Relaxed structures from a DFT study of these cases:
- an O vacancy with added 2 H near the interface of amorphous HfO2 on amorphous InGaZnO4
- an O vacancy near the interface of amorphous HfO2 on amorphous InGaZnO4

They can include metastable forms and reference structures, such as a clean host or a free molecule. Learned potentials proposed many of the starting structures, and made any amorphous part.

A periodic cell (Ga20H2Hf40In20O159Zn20, charge +2), relaxed in r2SCAN:
261
Lattice="11 0 0 0 11 0 0 0 26.3517" pbc="T T T"
O 7.871 1.022 0.067
O 6.051 8.386 0.134
In 1.73 9.312 0.223
O 4.414 5.674 0.45
O 5.199 0.083 0.462
Ga 0.912 4.337 0.72
O 3.424 8.237 0.675
In 9.524 2.159 0.839
O 10.442 5.626 0.917
Zn 5.291 2.018 0.975
O 0.192 7.99 1.169
O 7.663 9.742 1.544
Zn 6.994 7.492 1.603
O 7.197 5.41 1.733
In 4.832 9.549 1.774
In 1.935 1.014 1.882
In 9.719 9.587 1.873
O 0.783 10.297 1.893
Zn 7.296 0.588 2.031
O 0.875 2.845 2.023
O 1.85 5.352 2.042
O 3.705 2.115 2.182
Ga 9.032 5.489 2.186
In 3.663 6.582 2.175
O 6.654 2.426 2.363
O 8.764 7.402 2.418
Ga 0.653 6.774 2.499
O 9.305 0.86 2.633
O 9.293 3.659 2.612
Zn 2.985 3.778 2.784
O 5.349 7.764 2.799
Zn 6.179 4.214 2.944
O 3.228 10.376 2.908
O 2.018 7.78 3.211
O 5.878 10.861 3.34
O 4.474 4.861 3.489
Zn 4.278 0.897 3.647
Ga 1.576 9.588 3.6
O 10.482 5.907 3.694
Zn 8.177 2.493 3.793
In 0.169 3.852 3.771
O 10.345 9.312 3.955
O 1.34 0.533 4.242
In 9.102 7.606 4.542
In 10.256 0.448 4.576
O 2.11 3.767 4.617
In 5.793 7.466 4.781
Ga 6.871 10.512 4.813
O 6.797 3.395 4.941
O 7.431 6.165 4.889
H 3.012 2.559 4.969
O 7.369 8.812 5.024
O 3.813 6.728 5.099
O 8.202 0.787 5.208
O 10.262 2.663 5.178
O 3.76 1.926 5.268
O 1.793 9.191 5.537
In 3.67 4.74 5.615
Zn 5.568 2.222 5.949
Ga 7.138 4.804 6.076
Ga 2.981 7.971 6.074
O 5.861 0.229 6.191
In 2.087 0.384 6.286
O 9.968 7.453 6.466
O 10.897 10.837 6.536
O 4.69 8.572 6.647
Zn 0.141 8.926 6.726
Ga 10.739 3.036 6.914
O 5.473 5.092 6.904
Ga 7.831 1.04 7.057
Ga 4.501 10.413 7.233
O 8.372 4.84 7.428
O 0.106 4.764 7.462
O 1.078 1.904 7.605
O 6.572 2.308 7.625
O 3.082 4.29 7.63
Ga 9.743 6.052 7.591
O 2.101 7.296 7.607
Zn 5.44 7.056 7.689
O 9.3 2.168 7.761
O 8.418 10.648 8.088
H 2.574 7.748 8.327
Zn 1.687 5.446 8.381
In 10.444 0.44 8.525
O 7.117 7.335 8.552
Ga 4.709 4.38 8.752
O 0.402 9.428 8.787
O 5.428 10.405 8.823
Zn 2.264 2.693 8.867
In 7.944 3.365 8.961
In 7.273 9.3 9.126
O 4.515 6.243 9.194
O 10.085 6.649 9.349
Zn 5.561 1.286 9.39
O 4.157 2.659 9.376
O 6.3 4.451 9.891
O 3.461 8.655 9.939
Ga 10.45 8.364 10.017
Ga 1.859 9.543 10.078
O 7.209 1.832 10.259
O 2.072 5.649 10.276
O 2.093 0.27 10.368
O 10.093 0.977 10.463
In 6.426 6.561 10.468
Ga 3.368 6.885 10.566
O 8.947 9.2 10.617
O 1.51 2.796 10.699
O 8.977 3.926 10.689
Ga 9.611 5.64 10.852
O 6.26 8.741 10.917
O 1.003 8.191 11.044
Ga 4.726 9.786 11.025
O 4.988 0.586 11.231
In 8.33 0.5 11.386
In 3.361 1.819 11.423
Zn 0.638 0.719 11.634
O 8.192 6.499 11.609
Zn 6.785 3.246 11.666
Ga 1.689 4.373 11.658
O 4.683 6.638 11.873
O 3.524 3.894 12.025
O 10.946 5.128 11.968
In 9.735 3.205 12.561
O 0.106 10.013 12.614
In 8.536 8.469 12.666
O 4.009 9.315 12.68
O 7.913 2.081 12.887
Ga 4.528 5.102 12.869
Ga 0.907 8.391 13.015
O 6.239 4.431 13.124
O 7.891 10.458 13.085
O 2.62 1.041 13.242
O 10.819 1.627 13.226
O 1.932 6.769 13.377
O 10.301 7.469 13.389
Zn 5.393 8.215 13.387
O 1.275 3.942 13.575
Zn 7.695 5.782 13.748
O 7.089 7.59 13.803
O 9.345 4.63 14.027
Hf 0.214 5.715 14.129
Zn 3.226 10.337 14.108
Zn 10.316 10.803 14.077
Hf 1.504 2.158 14.48
Hf 7.409 0.955 14.662
O 4.245 5.508 14.659
O 1.776 8.888 14.731
O 5.668 2.254 15.101
Hf 2.952 7.159 15.204
O 4.669 8.231 15.258
Hf 5.626 4.23 15.439
O 8.978 10.909 15.435
O 0.697 0.358 15.538
O 8.464 2.381 15.713
O 7.298 5.21 15.704
O 6.081 10.823 15.743
O 2.938 2.656 15.849
O 1.639 5.68 15.788
O 0.136 2.83 15.912
O 10.197 6.027 15.919
O 3.336 10.747 16.006
Hf 9.171 4.292 16.219
Hf 4.533 1.242 16.539
Hf 10.031 1.208 16.604
Hf 5.82 9.01 16.735
Hf 1.3 9.747 16.723
O 7.52 8.071 16.912
O 2.401 7.863 17.097
O 10.804 8.27 17.142
O 5.348 4.273 17.357
Hf 0.608 6.423 17.44
Hf 1.774 3.356 17.486
O 10.885 4.343 17.652
O 10.488 10.622 17.834
O 5.08 7.391 17.878
O 5.862 1.463 18.047
O 8.298 4.631 17.983
Hf 9.039 8.767 18.138
Hf 6.745 6.109 18.156
O 9.331 2.011 18.316
O 3.468 2.259 18.271
O 2.281 10.266 18.338
O 2.119 5.148 18.538
O 5.111 9.911 18.492
O 1.02 1.97 18.64
O 7.979 10.421 18.584
Hf 3.553 8.492 18.994
Hf 5.216 3.199 19.159
O 8.116 7.193 19.191
Hf 9.839 3.812 19.321
O 10.598 6.115 19.321
Hf 9.663 0.445 19.65
Hf 6.317 0.239 19.743
Hf 2.558 0.835 19.681
O 5.846 5.288 19.707
O 1.672 7.766 19.667
O 9.986 8.888 19.986
O 6.847 2.492 20.167
O 4.561 1.261 20.375
Hf 1.403 5.763 20.367
O 0.505 0.166 20.614
O 8.648 4.801 20.568
O 4.277 7.592 20.646
O 2.993 9.913 20.61
O 0.452 4.026 20.725
O 9.682 2.226 20.78
O 4.162 3.82 20.788
O 8.115 0.171 20.944
Hf 9.275 6.724 20.903
Hf 0.806 9.113 21.032
O 2.273 1.984 21.387
O 5.988 9.91 21.441
Hf 4.699 5.709 21.576
Hf 7.552 3.523 21.727
O 0.186 7.014 21.751
Hf 0.386 2.237 21.873
O 7.898 7.822 21.864
O 2.573 5.921 21.981
Hf 4.187 9.207 22.237
Hf 4.132 2.319 22.309
O 6.535 5.188 22.291
Hf 7.894 9.772 22.397
O 2.09 8.674 22.605
O 10.074 9.536 22.578
O 4.029 0.207 22.835
O 6.171 2.401 22.876
O 8.989 5.665 22.896
O 5.095 7.368 23.093
O 4.17 4.271 23.204
O 8.713 2.905 23.277
Hf 1.556 6.939 23.439
O 0.619 0.81 23.459
O 0.414 3.39 23.533
Hf 7.274 6.704 23.562
O 8.523 0.111 24.023
O 7.264 8.74 24.133
O 3.274 2.11 24.305
Hf 9.707 4.42 24.352
Hf 10.407 10.412 24.361
O 3.971 9.247 24.518
O 6.133 0.281 24.559
Hf 7.311 1.98 24.567
O 0.126 6.01 24.618
O 2.975 6.311 24.712
Hf 4.137 0.224 24.852
O 5.919 5.822 24.895
O 0.626 8.622 24.893
Hf 1.216 2.062 24.999
Hf 4.026 4.326 25.161
O 8.514 6.336 25.308
Hf 4.598 7.399 25.29
O 5.605 3.052 25.715
O 8.274 3.573 25.656
Hf 7.285 9.998 25.784
O 10.81 0.809 25.936
O 10.779 3.354 25.949
Hf 10.183 7.277 25.862
O 9.32 9.247 25.911
O 2.297 3.673 26.033
O 2.399 0.359 26.128
Zn 6.868 4.808 26.262

A periodic cell (Ga20H2Hf40In20O159Zn20, charge +4), relaxed in HSE06:
261
Lattice="11 0 0 0 11 0 0 0 26.3517" pbc="T T T"
O 7.905 1.022 -0.001
O 6.017 8.514 0.14
In 1.633 9.401 0.296
O 4.36 5.771 0.449
O 5.017 0.236 0.498
O 3.361 8.359 0.694
In 9.509 2.177 0.799
Ga 0.883 4.397 0.764
O 10.392 5.696 0.912
Zn 5.097 2.134 0.999
O 0.088 8.073 1.232
O 7.782 9.783 1.469
Zn 6.943 7.641 1.645
O 7.14 5.54 1.718
Zn 7.211 0.667 1.809
In 4.711 9.686 1.781
In 1.922 1.076 1.937
In 9.739 9.611 2.013
O 0.79 10.353 2.046
O 0.875 2.946 2.127
O 1.788 5.478 2.055
In 3.592 6.687 2.132
O 6.598 2.595 2.18
Ga 8.972 5.616 2.161
O 3.631 2.207 2.361
O 9.231 3.799 2.626
Ga 0.625 6.895 2.588
O 8.672 7.474 2.554
O 9.22 1.021 2.679
O 5.242 7.886 2.803
Zn 2.858 3.885 2.873
Zn 6.047 4.318 2.857
O 5.905 0.021 3.105
O 3.231 10.525 3.106
O 2.009 7.888 3.262
O 4.385 5.03 3.506
Zn 8.045 2.513 3.566
O 10.427 6.034 3.735
Zn 4.332 1.027 3.849
In 10.975 3.993 3.792
Ga 1.709 9.66 3.849
O 10.234 9.4 4.119
O 1.184 0.604 4.352
Ga 6.852 10.584 4.57
In 10.123 0.482 4.653
O 1.888 3.967 4.69
In 8.98 7.667 4.654
O 6.817 3.373 4.825
In 5.617 7.498 4.762
O 7.216 8.879 4.925
O 8.096 0.802 5.224
O 7.279 6.287 5.176
O 3.923 2.416 5.433
O 10.459 2.702 5.359
O 3.742 6.746 5.459
In 1.855 2.065 5.598
In 3.708 4.67 5.614
O 5.43 0.156 5.653
O 1.834 9.23 5.768
Zn 5.758 2.141 6.016
Ga 7.213 4.671 6.007
O 9.857 7.54 6.548
Ga 3.025 8.048 6.519
Zn 0.041 9.098 6.684
O 5.011 8.414 6.797
O 10.064 10.891 6.847
O 5.57 4.817 6.933
Ga 8.322 0.774 7.122
Ga 10.455 3.319 7.118
Ga 5.54 10.127 7.127
O 8.572 4.535 7.259
O 1.081 2.102 7.535
Zn 5.944 6.767 7.503
O 6.797 1.928 7.609
O 3.021 4.564 7.699
O 0.051 4.967 7.671
Ga 9.506 6.178 7.727
O 7.258 10.306 7.849
H 3.688 0.397 7.868
O 9.421 2.081 8.077
O 2.394 7.706 8.207
O 4.309 10.809 8.306
O 7.655 6.907 8.386
Zn 1.654 5.825 8.511
In 0.054 0.596 8.746
Ga 4.707 4.398 8.689
O 0.334 9.375 8.687
Zn 2.281 3.024 8.751
In 7.86 3.244 8.976
O 4.77 6.363 9.03
H 3.985 6.943 8.973
In 7.729 8.796 9.123
O 4.173 2.653 9.196
Zn 5.548 1.24 9.274
O 10.161 6.647 9.485
Ga 2.129 9.219 9.546
O 6.269 4.436 9.816
O 1.855 0.032 10.01
Ga 10.626 8.346 10.052
O 7.131 1.737 10.316
O 2.263 5.576 10.396
O 1.544 2.694 10.528
O 3.568 8.538 10.475
O 10.117 0.86 10.572
O 6.306 8.598 10.578
O 9.083 9.167 10.606
O 8.855 3.873 10.734
In 6.313 6.427 10.653
Ga 9.601 5.561 10.898
O 4.88 0.369 10.96
O 1.158 8.225 11.046
In 3.261 1.596 11.182
Ga 4.879 9.581 11.266
In 8.308 0.422 11.406
Ga 2.928 6.998 11.368
Ga 1.77 4.188 11.6
O 8.188 6.487 11.599
Zn 0.649 0.326 11.718
Zn 6.836 3.145 11.71
O 10.987 4.91 11.894
O 4.654 6.423 11.909
O 3.567 3.582 12.059
In 9.79 3.05 12.492
In 8.759 8.438 12.699
O 10.777 9.746 12.679
O 7.962 1.956 12.915
Ga 4.523 4.879 12.867
O 2.434 0.761 12.996
Ga 0.924 8.318 13.033
O 4.522 9.352 13.024
O 7.754 10.327 13.037
O 6.277 4.341 13.098
O 2.174 6.772 13.124
O 10.851 1.498 13.229
O 10.448 7.224 13.283
O 1.361 3.796 13.528
Zn 7.742 5.678 13.719
O 7.428 7.545 13.909
O 9.434 4.482 13.975
Zn 5.871 8.488 13.988
Hf 0.261 5.527 14.068
Zn 3.288 10.301 14.114
Zn 10.286 10.784 14.137
Hf 1.56 2.005 14.444
O 4.274 5.395 14.649
O 1.871 8.796 14.619
Hf 7.381 0.89 14.684
O 5.673 2.158 15.178
Hf 3.119 7.154 15.184
O 0.66 0.222 15.518
Hf 5.624 4.142 15.495
O 8.915 10.844 15.451
O 7.334 5.05 15.607
O 1.686 5.742 15.626
O 4.829 8.117 15.567
O 8.496 2.309 15.714
O 6.048 10.701 15.737
O 2.976 2.529 15.819
O 10.248 5.9 15.839
O 0.247 2.699 15.879
O 3.226 10.716 15.987
Hf 9.149 4.233 16.185
Hf 4.542 1.097 16.612
Hf 10.021 1.151 16.605
Hf 1.338 9.653 16.715
O 7.594 7.749 16.959
O 2.457 7.808 17.05
O 10.835 8.176 17.096
Hf 6.061 9.044 17.066
Hf 0.634 6.323 17.347
O 5.398 4.34 17.406
Hf 1.774 3.22 17.463
O 10.889 4.239 17.611
O 10.35 10.53 17.797
O 5.927 1.501 18.045
O 8.323 4.591 17.967
O 5.22 7.499 18.145
Hf 9.062 8.638 18.139
Hf 6.805 6.078 18.239
O 9.328 1.904 18.328
O 3.482 2.195 18.262
O 7.551 10.012 18.324
O 4.89 10.101 18.45
O 2.164 10.202 18.375
O 2.107 5.075 18.451
O 1.004 1.848 18.613
Hf 3.563 8.496 19.044
Hf 5.231 3.198 19.194
Hf 9.853 3.71 19.299
O 10.633 6.103 19.275
O 8.182 7.139 19.295
Hf 6.322 0.26 19.709
Hf 9.878 0.36 19.674
Hf 2.603 0.779 19.709
O 1.72 7.728 19.666
O 5.88 5.244 19.789
O 10.041 9.046 19.921
O 6.85 2.479 20.212
Hf 1.421 5.73 20.302
O 4.585 1.269 20.381
O 8.685 4.706 20.553
O 3.03 9.895 20.62
O 8.176 0.033 20.695
O 0.637 0.143 20.666
O 0.453 4.01 20.688
O 4.276 7.603 20.712
O 9.788 2.13 20.777
O 4.155 3.821 20.799
Hf 9.308 6.6 20.949
Hf 0.852 9.073 21.03
O 2.3 1.998 21.359
O 6.024 9.937 21.433
Hf 4.68 5.713 21.607
O 0.204 7.012 21.711
Hf 7.506 3.57 21.763
Hf 0.435 2.257 21.903
O 7.991 7.801 21.877
O 2.549 5.889 21.955
Hf 4.123 2.326 22.328
O 6.517 5.22 22.337
Hf 4.222 9.22 22.271
Hf 7.935 9.759 22.313
O 10.129 9.561 22.535
O 2.114 8.655 22.606
O 4.049 0.235 22.844
O 6.148 2.418 22.892
O 8.975 5.615 22.869
O 5.098 7.39 23.122
O 4.155 4.285 23.221
O 8.673 2.93 23.289
Hf 1.573 6.921 23.414
O 0.641 0.847 23.484
O 0.394 3.413 23.561
Hf 7.268 6.731 23.57
O 8.505 0.103 23.934
O 7.227 8.769 24.057
O 3.233 2.122 24.318
Hf 10.409 10.425 24.322
Hf 9.697 4.437 24.367
O 3.97 9.284 24.51
O 6.109 0.31 24.628
Hf 7.266 2.011 24.574
O 0.126 6.037 24.596
O 2.988 6.344 24.697
Hf 4.108 0.25 24.877
O 5.925 5.891 24.939
O 0.655 8.665 24.93
Hf 1.206 2.089 25.036
Hf 3.989 4.397 25.172
O 8.542 6.366 25.254
Hf 4.594 7.459 25.305
O 5.559 3.13 25.726
O 8.266 3.584 25.674
Hf 7.352 9.982 25.703
Hf 10.196 7.317 25.839
O 9.313 9.223 25.756
O 10.776 0.823 25.936
O 10.777 3.387 25.996
O 2.282 3.715 26.083
O 2.342 0.417 26.188
Zn 6.85 4.814 26.277

A periodic cell (Ga20H2Hf40In20O159Zn20, charge +4), relaxed in HSE06:
261
Lattice="11 0 0 0 11 0 0 0 26.3517" pbc="T T T"
O 7.903 1.024 0
O 6.012 8.51 0.137
In 1.627 9.395 0.301
O 4.357 5.766 0.441
O 5 0.236 0.495
O 3.353 8.35 0.689
In 9.507 2.175 0.807
Ga 0.88 4.387 0.768
O 10.392 5.691 0.909
Zn 5.104 2.13 1.002
O 0.078 8.074 1.234
O 7.79 9.773 1.449
Zn 6.934 7.619 1.634
O 7.134 5.52 1.724
Zn 7.223 0.658 1.814
In 4.712 9.674 1.769
In 1.927 1.068 1.936
In 9.735 9.613 2.028
O 0.874 2.932 2.126
O 1.782 5.466 2.06
In 3.583 6.673 2.125
O 0.79 10.345 2.063
O 6.586 2.575 2.209
Ga 8.97 5.597 2.157
O 3.63 2.2 2.358
O 8.663 7.463 2.538
O 9.23 3.77 2.604
Ga 0.612 6.881 2.584
O 9.225 0.998 2.675
O 5.233 7.873 2.793
Zn 2.852 3.87 2.894
Zn 6.048 4.31 2.893
O 3.233 10.514 3.103
O 5.917 10.982 3.087
O 1.998 7.876 3.261
O 4.368 5.035 3.508
Zn 8.044 2.506 3.586
O 10.408 6.009 3.72
Zn 4.357 1.014 3.824
In 10.967 3.966 3.797
Ga 1.708 9.655 3.841
O 10.192 9.398 4.135
O 1.187 0.6 4.37
In 8.938 7.649 4.634
Ga 6.843 10.572 4.578
In 10.12 0.492 4.655
O 1.867 3.939 4.71
O 6.81 3.405 4.82
In 5.59 7.503 4.756
O 7.184 8.866 4.945
O 7.246 6.283 5.141
O 8.075 0.818 5.205
O 3.943 2.457 5.383
O 10.401 2.692 5.351
O 3.742 6.752 5.482
O 5.416 0.182 5.61
In 1.92 2.024 5.624
In 3.69 4.672 5.62
O 1.777 9.208 5.756
Zn 5.746 2.155 5.989
Ga 7.173 4.696 6.025
O 9.802 7.509 6.525
Ga 2.976 8.051 6.513
Zn 10.971 9.069 6.636
O 4.906 8.49 6.844
O 10.018 10.885 6.83
O 5.535 4.866 6.943
Ga 8.283 0.813 7.105
Ga 10.483 3.288 7.111
Ga 5.394 10.219 7.136
O 8.517 4.573 7.285
O 1.073 2.11 7.528
Zn 5.867 6.827 7.507
O 6.782 2.004 7.585
O 3.004 4.504 7.702
O 0.021 4.953 7.661
Ga 9.477 6.167 7.721
O 7.156 10.384 7.825
O 4.223 0.225 8.088
O 9.404 2.088 8.064
O 2.34 7.649 8.192
O 7.566 6.972 8.409
Zn 1.631 5.75 8.504
O 0.207 9.286 8.646
In 0.057 0.524 8.674
Ga 4.686 4.449 8.713
H 3.525 10.992 8.726
Zn 2.315 2.916 8.786
In 7.865 3.274 8.97
O 4.703 6.384 9.033
H 3.901 6.938 8.955
In 7.649 8.882 9.086
Zn 5.544 1.327 9.209
O 4.184 2.765 9.374
O 10.074 6.613 9.482
Ga 2.002 9.097 9.51
O 6.287 4.49 9.811
O 1.909 10.954 9.752
Ga 10.512 8.32 10.045
O 7.12 1.759 10.307
O 2.25 5.532 10.399
O 10.16 0.823 10.514
O 3.488 8.528 10.477
O 1.582 2.623 10.61
In 6.323 6.477 10.612
O 6.247 8.626 10.553
O 9 9.182 10.607
O 4.821 0.342 10.833
O 8.826 3.866 10.776
Ga 9.559 5.559 10.921
O 1.069 8.166 10.999
Ga 4.813 9.576 11.242
In 3.399 1.718 11.284
In 8.344 0.462 11.38
Ga 2.917 6.964 11.356
Ga 1.738 4.177 11.63
O 8.166 6.503 11.638
Zn 0.71 0.437 11.665
Zn 6.881 3.215 11.693
O 10.965 4.935 11.904
O 4.661 6.452 11.889
O 3.545 3.636 12.172
In 9.777 3.092 12.56
O 10.836 9.805 12.621
In 8.735 8.47 12.704
O 7.961 1.981 12.906
Ga 4.551 4.944 12.889
O 2.437 0.792 12.972
Ga 0.918 8.347 13.001
O 4.514 9.419 13.014
O 7.772 10.371 13.019
O 6.286 4.364 13.121
O 2.159 6.797 13.109
O 10.851 1.524 13.218
O 10.431 7.282 13.305
O 1.309 3.82 13.551
Zn 7.715 5.736 13.747
O 7.404 7.604 13.932
O 9.412 4.539 13.999
Zn 5.862 8.578 13.995
Hf 0.246 5.578 14.082
Zn 3.258 10.32 14.116
Zn 10.301 10.796 14.098
Hf 1.554 2.024 14.453
O 1.863 8.817 14.61
Hf 7.387 0.906 14.67
O 4.286 5.444 14.669
O 5.673 2.174 15.169
Hf 3.114 7.189 15.188
O 8.93 10.862 15.42
O 0.663 0.241 15.501
Hf 5.62 4.158 15.499
O 7.323 5.082 15.636
O 1.679 5.776 15.622
O 4.816 8.165 15.564
O 8.499 2.33 15.701
O 6.058 10.711 15.723
O 2.976 2.559 15.814
O 0.248 2.708 15.886
O 10.242 5.924 15.859
O 3.22 10.748 15.983
Hf 9.145 4.253 16.198
Hf 4.546 1.118 16.605
Hf 10.02 1.16 16.59
Hf 1.325 9.674 16.718
O 7.594 7.757 16.96
O 2.456 7.831 17.052
O 10.837 8.189 17.101
Hf 6.064 9.056 17.065
O 5.389 4.337 17.408
Hf 0.639 6.34 17.359
Hf 1.776 3.234 17.47
O 10.89 4.252 17.612
O 10.368 10.543 17.78
O 5.928 1.504 18.042
O 8.32 4.593 17.977
O 5.218 7.503 18.132
Hf 9.061 8.64 18.139
Hf 6.802 6.083 18.234
O 9.33 1.908 18.319
O 3.483 2.2 18.257
O 7.563 10.026 18.317
O 2.167 10.217 18.37
O 2.109 5.087 18.453
O 4.898 10.102 18.453
O 1.006 1.868 18.625
Hf 3.562 8.503 19.04
Hf 5.232 3.202 19.197
Hf 9.857 3.708 19.3
O 10.63 6.112 19.277
O 8.181 7.142 19.295
Hf 6.324 0.266 19.71
Hf 9.879 0.363 19.665
Hf 2.604 0.787 19.709
O 1.716 7.735 19.66
O 5.877 5.25 19.785
O 10.042 9.066 19.911
O 6.85 2.481 20.212
Hf 1.419 5.738 20.308
O 4.585 1.274 20.378
O 8.685 4.702 20.552
O 3.029 9.9 20.616
O 8.178 0.037 20.693
O 0.637 0.149 20.662
O 0.452 4.017 20.691
O 4.274 7.606 20.705
O 9.79 2.13 20.771
O 4.154 3.824 20.799
Hf 9.305 6.593 20.95
Hf 0.849 9.08 21.029
O 2.3 2.002 21.362
O 6.025 9.94 21.428
Hf 4.678 5.717 21.606
O 0.201 7.016 21.709
Hf 7.507 3.571 21.767
Hf 0.434 2.258 21.904
O 7.994 7.801 21.876
O 2.548 5.897 21.957
Hf 4.123 2.329 22.331
O 6.514 5.222 22.333
Hf 4.22 9.223 22.269
Hf 7.935 9.759 22.31
O 10.132 9.562 22.528
O 2.112 8.661 22.602
O 4.05 0.236 22.842
O 6.147 2.42 22.893
O 8.97 5.608 22.867
O 5.093 7.387 23.116
O 4.152 4.285 23.22
O 8.674 2.926 23.288
Hf 1.568 6.929 23.419
O 0.64 0.846 23.48
O 0.392 3.411 23.562
Hf 7.267 6.73 23.569
O 8.504 0.1 23.931
O 7.218 8.768 24.049
O 3.231 2.12 24.32
Hf 10.408 10.422 24.319
Hf 9.694 4.435 24.37
O 3.969 9.282 24.505
O 6.107 0.311 24.63
Hf 7.265 2.011 24.576
O 0.121 6.036 24.592
O 2.983 6.342 24.694
Hf 4.105 0.248 24.878
O 5.925 5.893 24.937
O 0.658 8.658 24.928
Hf 1.201 2.085 25.037
Hf 3.982 4.392 25.173
O 8.54 6.365 25.252
Hf 4.59 7.456 25.299
O 5.556 3.13 25.729
O 8.259 3.587 25.671
O 9.311 9.215 25.733
Hf 7.354 9.98 25.698
Hf 10.192 7.316 25.838
O 10.771 0.816 25.934
O 10.772 3.381 25.996
O 2.276 3.71 26.081
O 2.333 0.409 26.186
Zn 6.836 4.806 26.282
